Relaxed structures from a DFT study of the fcc Cu(111) / 2 atomic planes of bcc Mo(110) / fcc Cu(111) junction

They can include metastable forms and reference structures, such as a clean host or a free molecule. Learned potentials proposed many of the starting structures, and made any amorphous part.

The stack (Cu100Mo16), relaxed in r2SCAN under constraints:
116
Lattice="4.4048 0 0 0 12.6289 0 0 0 37" pbc="T T F"
Cu 1.509 0 6.5
Cu 3.712 1.263 6.5
Cu 1.509 2.526 6.5
Cu 3.712 3.789 6.5
Cu 1.509 5.052 6.5
Cu 3.712 6.314 6.5
Cu 1.509 7.577 6.5
Cu 3.712 8.84 6.5
Cu 1.509 10.103 6.5
Cu 3.712 11.366 6.5
Cu 2.969 0 8.561
Cu 0.767 1.263 8.561
Cu 2.969 2.526 8.561
Cu 0.767 3.789 8.561
Cu 2.969 5.052 8.561
Cu 0.767 6.314 8.561
Cu 2.969 7.577 8.561
Cu 0.767 8.84 8.561
Cu 2.969 10.103 8.561
Cu 0.767 11.366 8.561
Cu 2.239 1.26 10.623
Cu 0.046 2.526 10.628
Cu 2.247 3.788 10.628
Cu 0.033 5.053 10.62
Cu 2.221 6.32 10.607
Cu 0.009 7.585 10.603
Cu 2.211 8.844 10.608
Cu 0.01 10.099 10.61
Cu 2.215 11.358 10.607
Cu 0.023 12.623 10.612
Cu 3.738 1.259 12.68
Cu 1.563 2.528 12.7
Cu 3.762 3.792 12.699
Cu 1.527 5.062 12.677
Cu 3.674 6.337 12.656
Cu 1.43 7.599 12.657
Cu 3.613 8.85 12.683
Cu 1.414 10.096 12.685
Cu 3.642 11.348 12.663
Cu 1.485 12.613 12.662
Cu 2.982 0.009 14.704
Cu 3.101 5.063 14.743
Cu 0.745 6.313 14.695
Cu 2.808 7.566 14.731
Cu 0.632 11.386 14.737
Cu 0.926 1.259 14.75
Cu 3.213 2.52 14.807
Cu 1.001 3.798 14.807
Cu 0.532 8.831 14.789
Cu 2.743 10.117 14.793
Mo 4.071 0.803 17.016
Mo 1.812 2.386 17.046
Mo 3.99 3.962 17.032
Mo 1.807 5.54 16.997
Mo 4.069 7.12 17.001
Mo 1.925 8.7 17.032
Mo 4.153 10.273 17.026
Mo 1.929 11.85 17.002
Mo 1.885 0.853 19.216
Mo 4.023 2.435 19.232
Mo 1.789 4.015 19.203
Mo 4.007 5.593 19.18
Mo 1.853 7.172 19.202
Mo 4.118 8.755 19.228
Mo 1.95 10.331 19.208
Mo 4.139 11.904 19.191
Cu 3.185 4.264 21.431
Cu 1.018 5.54 21.414
Cu 0.557 10.569 21.445
Cu 2.727 11.854 21.429
Cu 0.577 0.498 21.477
Cu 2.906 1.753 21.528
Cu 0.861 3.004 21.501
Cu 3.156 6.806 21.461
Cu 0.818 8.056 21.519
Cu 2.868 9.307 21.505
Cu 1.554 4.277 23.531
Cu 3.767 5.541 23.524
Cu 1.545 6.808 23.542
Cu 3.62 10.607 23.546
Cu 1.408 11.854 23.539
Cu 3.625 0.473 23.564
Cu 1.459 1.732 23.574
Cu 3.715 3.005 23.554
Cu 3.7 8.083 23.562
Cu 1.448 9.352 23.567
Cu 2.211 0.489 25.622
Cu 0.015 1.753 25.621
Cu 2.232 3.019 25.609
Cu 0.043 4.284 25.6
Cu 2.249 5.547 25.599
Cu 0.039 6.811 25.603
Cu 2.228 8.078 25.613
Cu 0.014 9.344 25.62
Cu 2.212 10.605 25.617
Cu 0.009 11.86 25.617
Cu 0.767 0.502 27.666
Cu 2.969 1.765 27.666
Cu 0.767 3.028 27.666
Cu 2.969 4.291 27.666
Cu 0.767 5.554 27.666
Cu 2.969 6.817 27.666
Cu 0.767 8.079 27.666
Cu 2.969 9.342 27.666
Cu 0.767 10.605 27.666
Cu 2.969 11.868 27.666
Cu 3.712 0.502 29.727
Cu 1.509 1.765 29.727
Cu 3.712 3.028 29.727
Cu 1.509 4.291 29.727
Cu 3.712 5.554 29.727
Cu 1.509 6.817 29.727
Cu 3.712 8.079 29.727
Cu 1.509 9.342 29.727
Cu 3.712 10.605 29.727
Cu 1.509 11.868 29.727

The stack (Cu100Mo16), relaxed in r2SCAN under constraints:
116
Lattice="4.4048 0 0 0 12.6289 0 0 0 37" pbc="T T F"
Cu 1.509 0 6.5
Cu 3.712 1.263 6.5
Cu 1.509 2.526 6.5
Cu 3.712 3.789 6.5
Cu 1.509 5.052 6.5
Cu 3.712 6.314 6.5
Cu 1.509 7.577 6.5
Cu 3.712 8.84 6.5
Cu 1.509 10.103 6.5
Cu 3.712 11.366 6.5
Cu 2.969 0 8.561
Cu 0.767 1.263 8.561
Cu 2.969 2.526 8.561
Cu 0.767 3.789 8.561
Cu 2.969 5.052 8.561
Cu 0.767 6.314 8.561
Cu 2.969 7.577 8.561
Cu 0.767 8.84 8.561
Cu 2.969 10.103 8.561
Cu 0.767 11.366 8.561
Cu 2.249 1.258 10.614
Cu 0.043 2.519 10.611
Cu 2.231 3.786 10.609
Cu 0.013 5.054 10.61
Cu 2.204 6.316 10.616
Cu 4.402 7.574 10.62
Cu 2.199 8.831 10.617
Cu 0.005 10.091 10.612
Cu 2.222 11.356 10.611
Cu 0.036 12.624 10.613
Cu 1.523 0.013 12.677
Cu 3.744 1.26 12.698
Cu 1.536 2.505 12.685
Cu 3.709 3.757 12.661
Cu 1.46 5.023 12.666
Cu 3.616 6.298 12.684
Cu 1.393 7.566 12.698
Cu 3.6 8.833 12.688
Cu 1.431 10.107 12.672
Cu 3.685 11.382 12.663
Cu 2.296 3.792 14.728
Cu 4.346 5.043 14.713
Cu 4.258 10.088 14.73
Cu 2.213 11.339 14.711
Cu 2.415 1.247 14.811
Cu 0.192 2.532 14.788
Cu 2 6.294 14.772
Cu 4.124 7.563 14.816
Cu 1.944 8.835 14.794
Cu 0.146 12.595 14.768
Mo 0.979 1.182 17.037
Mo 3.218 2.755 17.034
Mo 1.08 4.337 17.007
Mo 3.334 5.916 17.016
Mo 1.137 7.492 17.044
Mo 3.304 9.07 17.039
Mo 1.039 10.654 17.005
Mo 3.188 12.235 17.008
Mo 3.18 1.107 19.215
Mo 1.021 2.685 19.236
Mo 3.289 4.266 19.214
Mo 1.132 5.841 19.201
Mo 3.339 7.415 19.224
Mo 1.092 8.994 19.236
Mo 3.229 10.58 19.204
Mo 0.983 12.159 19.189
Cu 4.108 5.84 21.433
Cu 2.402 12.156 21.42
Cu 0.144 0.801 21.451
Cu 2.213 2.055 21.52
Cu 4.261 3.306 21.528
Cu 1.945 4.561 21.471
Cu 1.953 7.125 21.462
Cu 4.277 8.384 21.523
Cu 2.231 9.636 21.521
Cu 0.154 10.886 21.456
Cu 2.92 0.79 23.546
Cu 2.781 5.838 23.544
Cu 2.923 10.889 23.548
Cu 0.734 12.154 23.533
Cu 0.672 2.063 23.568
Cu 2.823 3.334 23.582
Cu 0.589 4.59 23.565
Cu 0.592 7.086 23.559
Cu 2.829 8.343 23.576
Cu 0.678 9.615 23.567
Cu 1.404 0.782 25.611
Cu 3.593 2.048 25.621
Cu 1.377 3.314 25.631
Cu 3.575 4.577 25.63
Cu 1.373 5.833 25.624
Cu 3.577 7.089 25.626
Cu 1.38 8.351 25.627
Cu 3.595 9.617 25.619
Cu 1.405 10.884 25.611
Cu 3.613 12.148 25.609
Cu 4.325 0.778 27.675
Cu 2.123 2.041 27.675
Cu 4.325 3.303 27.675
Cu 2.123 4.566 27.675
Cu 4.325 5.829 27.675
Cu 2.123 7.092 27.675
Cu 4.325 8.355 27.675
Cu 2.123 9.618 27.675
Cu 4.325 10.881 27.675
Cu 2.123 12.144 27.675
Cu 2.865 0.778 29.736
Cu 0.663 2.041 29.736
Cu 2.865 3.303 29.736
Cu 0.663 4.566 29.736
Cu 2.865 5.829 29.736
Cu 0.663 7.092 29.736
Cu 2.865 8.355 29.736
Cu 0.663 9.618 29.736
Cu 2.865 10.881 29.736
Cu 0.663 12.144 29.736

The stack (Cu100Mo16), relaxed in r2SCAN under constraints:
116
Lattice="4.4048 0 0 0 12.6289 0 0 0 37" pbc="T T F"
Cu 1.509 0 6.5
Cu 3.712 1.263 6.5
Cu 1.509 2.526 6.5
Cu 3.712 3.789 6.5
Cu 1.509 5.052 6.5
Cu 3.712 6.314 6.5
Cu 1.509 7.577 6.5
Cu 3.712 8.84 6.5
Cu 1.509 10.103 6.5
Cu 3.712 11.366 6.5
Cu 2.969 0 8.561
Cu 0.767 1.263 8.561
Cu 2.969 2.526 8.561
Cu 0.767 3.789 8.561
Cu 2.969 5.052 8.561
Cu 0.767 6.314 8.561
Cu 2.969 7.577 8.561
Cu 0.767 8.84 8.561
Cu 2.969 10.103 8.561
Cu 0.767 11.366 8.561
Cu 2.247 1.257 10.622
Cu 0.031 2.525 10.613
Cu 2.223 3.79 10.608
Cu 0.016 5.049 10.61
Cu 2.217 6.304 10.61
Cu 0.017 7.563 10.606
Cu 2.228 8.826 10.61
Cu 0.04 10.091 10.62
Cu 2.254 11.356 10.626
Cu 0.053 12.62 10.626
Cu 3.76 1.254 12.68
Cu 1.508 2.53 12.665
Cu 3.662 3.796 12.666
Cu 1.429 5.049 12.684
Cu 3.624 6.296 12.684
Cu 1.441 7.546 12.665
Cu 3.687 8.807 12.663
Cu 1.539 10.079 12.679
Cu 3.778 11.348 12.695
Cu 1.583 12.613 12.695
Cu 3.028 2.493 14.71
Cu 0.673 3.746 14.736
Cu 2.815 7.573 14.743
Cu 0.753 8.829 14.711
Cu 3.114 10.08 14.745
Cu 0.975 1.241 14.75
Cu 2.771 5.015 14.784
Cu 0.544 6.3 14.789
Cu 1.028 11.339 14.797
Cu 3.257 12.61 14.801
Mo 1.893 0.076 17.036
Mo 4.126 1.662 17.009
Mo 1.948 3.239 17.007
Mo 4.155 4.811 17.027
Mo 1.934 6.384 17.024
Mo 4.104 7.966 17.006
Mo 1.876 9.546 17.014
Mo 4.075 11.124 17.041
Mo 1.947 1.547 19.2
Mo 4.156 3.126 19.211
Mo 1.936 4.704 19.228
Mo 4.107 6.287 19.214
Mo 1.879 7.864 19.201
Mo 4.075 9.435 19.218
Mo 1.889 11.008 19.237
Mo 4.123 12.592 19.219
Cu 0.574 1.463 21.435
Cu 3.287 7.783 21.432
Cu 2.796 0.197 21.458
Cu 2.862 2.728 21.469
Cu 0.809 3.979 21.514
Cu 3.168 5.233 21.504
Cu 1.069 6.498 21.452
Cu 1.011 9.063 21.469
Cu 3.076 10.32 21.519
Cu 0.713 11.571 21.513
Cu 2.256 1.458 23.547
Cu 0.209 7.761 23.542
Cu 0.058 0.189 23.556
Cu 0.076 2.727 23.555
Cu 2.325 4 23.567
Cu 0.173 5.265 23.571
Cu 2.406 6.516 23.553
Cu 2.39 9.008 23.558
Cu 0.145 10.266 23.574
Cu 2.296 11.541 23.568
Cu 3.063 0.184 25.624
Cu 0.86 1.442 25.621
Cu 3.069 2.701 25.622
Cu 0.88 3.963 25.625
Cu 3.099 5.229 25.626
Cu 0.91 6.496 25.625
Cu 3.116 7.758 25.624
Cu 0.903 9.021 25.625
Cu 3.088 10.287 25.627
Cu 0.87 11.553 25.627
Cu 1.633 0.174 27.677
Cu 3.835 1.437 27.677
Cu 1.633 2.699 27.677
Cu 3.835 3.962 27.677
Cu 1.633 5.225 27.677
Cu 3.835 6.488 27.677
Cu 1.633 7.751 27.677
Cu 3.835 9.014 27.677
Cu 1.633 10.277 27.677
Cu 3.835 11.54 27.677
Cu 0.173 0.174 29.738
Cu 2.375 1.437 29.738
Cu 0.173 2.699 29.738
Cu 2.375 3.962 29.738
Cu 0.173 5.225 29.738
Cu 2.375 6.488 29.738
Cu 0.173 7.751 29.738
Cu 2.375 9.014 29.738
Cu 0.173 10.277 29.738
Cu 2.375 11.54 29.738

The stack (Cu98Mo16), relaxed in r2SCAN under constraints:
114
Lattice="4.4048 0 0 0 12.6289 0 0 0 37" pbc="T T F"
Cu 1.509 0 6.5
Cu 3.712 1.263 6.5
Cu 1.509 2.526 6.5
Cu 3.712 3.789 6.5
Cu 1.509 5.052 6.5
Cu 3.712 6.314 6.5
Cu 1.509 7.577 6.5
Cu 3.712 8.84 6.5
Cu 1.509 10.103 6.5
Cu 3.712 11.366 6.5
Cu 2.969 0 8.561
Cu 0.767 1.263 8.561
Cu 2.969 2.526 8.561
Cu 0.767 3.789 8.561
Cu 2.969 5.052 8.561
Cu 0.767 6.314 8.561
Cu 2.969 7.577 8.561
Cu 0.767 8.84 8.561
Cu 2.969 10.103 8.561
Cu 0.767 11.366 8.561
Cu 0.05 0.008 10.611
Cu 2.22 1.282 10.601
Cu 4.403 2.546 10.61
Cu 2.192 3.799 10.63
Cu 4.397 5.047 10.627
Cu 2.207 6.302 10.608
Cu 0.028 7.57 10.603
Cu 2.262 8.843 10.613
Cu 0.077 10.109 10.628
Cu 2.276 11.37 10.625
Cu 3.679 1.265 12.632
Cu 1.513 7.597 12.633
Cu 1.577 0.01 12.662
Cu 1.392 2.519 12.678
Cu 3.554 3.789 12.722
Cu 1.362 5.08 12.717
Cu 3.622 6.342 12.665
Cu 3.808 8.847 12.676
Cu 1.658 10.106 12.725
Cu 3.849 11.386 12.72
Cu 0.331 0.5 14.714
Cu 2.717 2.185 14.713
Cu 0.577 3.726 14.726
Cu 2.778 5.22 14.727
Cu 0.496 6.789 14.716
Cu 2.514 8.471 14.718
Cu 0.24 10.026 14.73
Cu 2.443 11.536 14.728
Mo 2.578 0.54 16.778
Mo 0.387 2.111 16.789
Mo 2.609 3.691 16.833
Mo 0.432 5.27 16.829
Mo 2.652 6.851 16.789
Mo 0.438 8.421 16.792
Mo 2.619 10.003 16.827
Mo 0.39 11.586 16.816
Mo 0.361 0.531 18.957
Mo 2.57 2.108 18.968
Mo 0.399 3.689 19.011
Mo 2.643 5.269 19.009
Mo 0.465 6.846 18.973
Mo 2.66 8.419 18.976
Mo 0.424 9.997 19.006
Mo 2.584 11.579 18.993
Cu 1.754 0.645 21.199
Cu 3.944 1.918 21.209
Cu 3.469 6.957 21.216
Cu 1.277 8.24 21.223
Cu 1.638 3.178 21.274
Cu 3.683 4.429 21.312
Cu 1.34 5.685 21.267
Cu 3.572 9.506 21.279
Cu 1.519 10.758 21.304
Cu 3.871 12.01 21.251
Cu 0.09 0.65 23.311
Cu 2.289 1.914 23.316
Cu 0.052 3.184 23.336
Cu 4.361 5.722 23.349
Cu 2.139 6.972 23.325
Cu 4.345 8.219 23.329
Cu 0.012 10.737 23.348
Cu 2.266 12.012 23.328
Cu 2.2 4.459 23.354
Cu 2.168 9.471 23.351
Cu 2.97 0.649 25.385
Cu 0.766 1.912 25.386
Cu 2.957 3.178 25.393
Cu 0.74 4.445 25.404
Cu 2.934 5.709 25.407
Cu 0.731 6.968 25.402
Cu 2.934 8.222 25.403
Cu 0.734 9.482 25.406
Cu 2.947 10.747 25.4
Cu 0.759 12.013 25.389
Cu 1.483 0.65 27.453
Cu 3.685 1.913 27.453
Cu 1.483 3.176 27.453
Cu 3.685 4.439 27.453
Cu 1.483 5.701 27.453
Cu 3.685 6.964 27.453
Cu 1.483 8.227 27.453
Cu 3.685 9.49 27.453
Cu 1.483 10.753 27.453
Cu 3.685 12.016 27.453
Cu 0.023 0.65 29.514
Cu 2.225 1.913 29.514
Cu 0.023 3.176 29.514
Cu 2.225 4.439 29.514
Cu 0.023 5.701 29.514
Cu 2.225 6.964 29.514
Cu 0.023 8.227 29.514
Cu 2.225 9.49 29.514
Cu 0.023 10.753 29.514
Cu 2.225 12.016 29.514

The stack (Cu99Mo16), relaxed in r2SCAN under constraints:
115
Lattice="4.4048 0 0 0 12.6289 0 0 0 37" pbc="T T F"
Cu 1.509 0 6.5
Cu 3.712 1.263 6.5
Cu 1.509 2.526 6.5
Cu 3.712 3.789 6.5
Cu 1.509 5.052 6.5
Cu 3.712 6.314 6.5
Cu 1.509 7.577 6.5
Cu 3.712 8.84 6.5
Cu 1.509 10.103 6.5
Cu 3.712 11.366 6.5
Cu 2.969 0 8.561
Cu 0.767 1.263 8.561
Cu 2.969 2.526 8.561
Cu 0.767 3.789 8.561
Cu 2.969 5.052 8.561
Cu 0.767 6.314 8.561
Cu 2.969 7.577 8.561
Cu 0.767 8.84 8.561
Cu 2.969 10.103 8.561
Cu 0.767 11.366 8.561
Cu 2.225 1.255 10.606
Cu 0.034 2.521 10.614
Cu 2.236 3.775 10.627
Cu 0.023 5.032 10.618
Cu 2.216 6.298 10.608
Cu 0.013 7.571 10.605
Cu 2.223 8.845 10.608
Cu 0.029 10.113 10.618
Cu 2.237 11.37 10.624
Cu 0.032 12.62 10.61
Cu 3.676 1.252 12.634
Cu 1.499 7.57 12.634
Cu 3.712 8.868 12.645
Cu 1.463 0.023 12.698
Cu 1.487 2.482 12.699
Cu 3.687 3.725 12.731
Cu 1.474 4.996 12.693
Cu 3.682 6.268 12.65
Cu 1.5 10.14 12.684
Cu 3.68 11.407 12.721
Cu 1.686 6.316 14.741
Cu 3.623 7.572 14.693
Cu 1.164 8.825 14.723
Cu 2.882 0.253 14.753
Cu 0.044 2.216 14.758
Cu 2.08 3.677 14.789
Cu 4.116 5.019 14.791
Cu 3.165 10.107 14.77
Cu 0.82 11.434 14.781
Mo 0.38 0.461 16.828
Mo 2.533 2.011 16.83
Mo 0.31 3.603 16.936
Mo 2.574 11.496 16.931
Mo 2.489 5.182 16.97
Mo 0.287 6.763 16.965
Mo 2.519 8.339 16.97
Mo 0.352 9.919 16.976
Mo 2.591 0.451 19.036
Mo 0.346 2.024 19.053
Mo 2.498 3.608 19.105
Mo 0.265 5.194 19.132
Mo 2.476 6.769 19.143
Mo 0.396 11.504 19.09
Mo 0.312 8.351 19.17
Mo 2.569 9.923 19.161
Cu 1.205 0.283 21.31
Cu 1.666 5.312 21.349
Cu 3.387 11.628 21.322
Cu 3.49 1.546 21.353
Cu 1.416 2.797 21.398
Cu 3.765 4.047 21.388
Cu 3.865 6.59 21.365
Cu 1.557 7.848 21.427
Cu 1.253 10.355 21.399
Cu 3.599 9.1 21.461
Cu 4.279 0.257 23.425
Cu 2.102 1.507 23.446
Cu 0.015 5.308 23.446
Cu 2.071 11.641 23.44
Cu 4.344 2.765 23.46
Cu 2.187 4.036 23.452
Cu 2.215 6.575 23.457
Cu 4.383 7.85 23.479
Cu 2.126 9.129 23.493
Cu 4.289 10.392 23.481
Cu 2.876 0.257 25.514
Cu 0.677 1.513 25.517
Cu 2.886 2.775 25.518
Cu 0.695 4.04 25.513
Cu 2.905 5.305 25.511
Cu 0.7 6.571 25.516
Cu 2.891 7.84 25.524
Cu 0.676 9.109 25.534
Cu 2.871 10.375 25.534
Cu 0.671 11.634 25.521
Cu 1.429 0.257 27.575
Cu 3.631 1.52 27.575
Cu 1.429 2.783 27.575
Cu 3.631 4.046 27.575
Cu 1.429 5.309 27.575
Cu 3.631 6.572 27.575
Cu 1.429 7.835 27.575
Cu 3.631 9.098 27.575
Cu 1.429 10.361 27.575
Cu 3.631 11.623 27.575
Cu 4.373 0.257 29.635
Cu 2.171 1.52 29.635
Cu 4.373 2.783 29.635
Cu 2.171 4.046 29.635
Cu 4.373 5.309 29.635
Cu 2.171 6.572 29.635
Cu 4.373 7.835 29.635
Cu 2.171 9.098 29.635
Cu 4.373 10.361 29.635
Cu 2.171 11.623 29.635

One of the parted halves (Cu50Mo16), relaxed in r2SCAN with the first 20 atoms held:
66
Lattice="4.4048 0 0 0 12.6289 0 0 0 37" pbc="T T F"
Cu 1.509 0 6.5
Cu 3.712 1.263 6.5
Cu 1.509 2.526 6.5
Cu 3.712 3.789 6.5
Cu 1.509 5.052 6.5
Cu 3.712 6.314 6.5
Cu 1.509 7.577 6.5
Cu 3.712 8.84 6.5
Cu 1.509 10.103 6.5
Cu 3.712 11.366 6.5
Cu 2.969 0 8.561
Cu 0.767 1.263 8.561
Cu 2.969 2.526 8.561
Cu 0.767 3.789 8.561
Cu 2.969 5.052 8.561
Cu 0.767 6.314 8.561
Cu 2.969 7.577 8.561
Cu 0.767 8.84 8.561
Cu 2.969 10.103 8.561
Cu 0.767 11.366 8.561
Cu 2.247 1.262 10.627
Cu 0.046 2.525 10.628
Cu 2.239 3.79 10.623
Cu 0.023 5.056 10.613
Cu 2.215 6.321 10.606
Cu 0.008 7.581 10.608
Cu 2.211 8.837 10.609
Cu 0.011 10.096 10.606
Cu 2.222 11.36 10.61
Cu 0.033 12.626 10.621
Cu 3.757 1.26 12.696
Cu 1.559 2.525 12.7
Cu 3.738 3.793 12.683
Cu 1.487 5.067 12.664
Cu 3.642 6.333 12.661
Cu 1.412 7.587 12.678
Cu 3.611 8.834 12.682
Cu 1.429 10.085 12.665
Cu 3.673 11.346 12.66
Cu 1.521 12.618 12.677
Cu 2.992 5.042 14.71
Cu 0.647 6.293 14.725
Cu 2.81 10.115 14.742
Cu 0.741 11.37 14.709
Cu 3.09 12.62 14.739
Cu 0.992 1.251 14.794
Cu 3.21 2.527 14.804
Cu 0.928 3.792 14.757
Cu 2.754 7.558 14.775
Cu 0.536 8.843 14.786
Mo 4.026 1.053 17.033
Mo 1.818 2.627 17.038
Mo 4.045 4.204 17.019
Mo 1.887 5.785 17.006
Mo 4.125 7.364 17.017
Mo 1.928 8.938 17.021
Mo 4.103 10.517 17.009
Mo 1.857 12.101 17.012
Mo 1.826 1.045 19.122
Mo 4.024 2.627 19.125
Mo 1.847 4.208 19.116
Mo 4.088 5.785 19.109
Mo 1.918 7.362 19.111
Mo 4.125 8.943 19.112
Mo 1.898 10.521 19.109
Mo 4.061 12.096 19.112

One of the parted halves (Cu50), relaxed in r2SCAN with the first 20 atoms held:
50
Lattice="4.4048 0 0 0 12.6289 0 0 0 37" pbc="T T F"
Cu 0.767 0.502 27.666
Cu 2.969 1.765 27.666
Cu 0.767 3.028 27.666
Cu 2.969 4.291 27.666
Cu 0.767 5.554 27.666
Cu 2.969 6.817 27.666
Cu 0.767 8.079 27.666
Cu 2.969 9.342 27.666
Cu 0.767 10.605 27.666
Cu 2.969 11.868 27.666
Cu 3.712 0.502 29.727
Cu 1.509 1.765 29.727
Cu 3.712 3.028 29.727
Cu 1.509 4.291 29.727
Cu 3.712 5.554 29.727
Cu 1.509 6.817 29.727
Cu 3.712 8.079 29.727
Cu 1.509 9.342 29.727
Cu 3.712 10.605 29.727
Cu 1.509 11.868 29.727
Cu 0.744 0.512 21.526
Cu 2.946 1.775 21.526
Cu 0.744 3.037 21.526
Cu 2.947 4.3 21.524
Cu 0.745 5.563 21.526
Cu 2.948 6.826 21.526
Cu 0.745 8.089 21.526
Cu 2.947 9.352 21.527
Cu 0.744 10.615 21.527
Cu 2.947 11.877 21.526
Cu 3.687 0.509 23.561
Cu 1.485 1.772 23.561
Cu 3.688 3.035 23.56
Cu 1.486 4.298 23.56
Cu 3.688 5.561 23.56
Cu 1.486 6.823 23.561
Cu 3.688 8.086 23.561
Cu 1.485 9.349 23.561
Cu 3.688 10.612 23.561
Cu 1.485 11.875 23.561
Cu 2.227 0.506 25.614
Cu 0.024 1.769 25.614
Cu 2.227 3.031 25.613
Cu 0.025 4.294 25.613
Cu 2.227 5.556 25.614
Cu 0.025 6.82 25.614
Cu 2.227 8.083 25.614
Cu 0.025 9.346 25.614
Cu 2.227 10.609 25.614
Cu 0.025 11.872 25.614
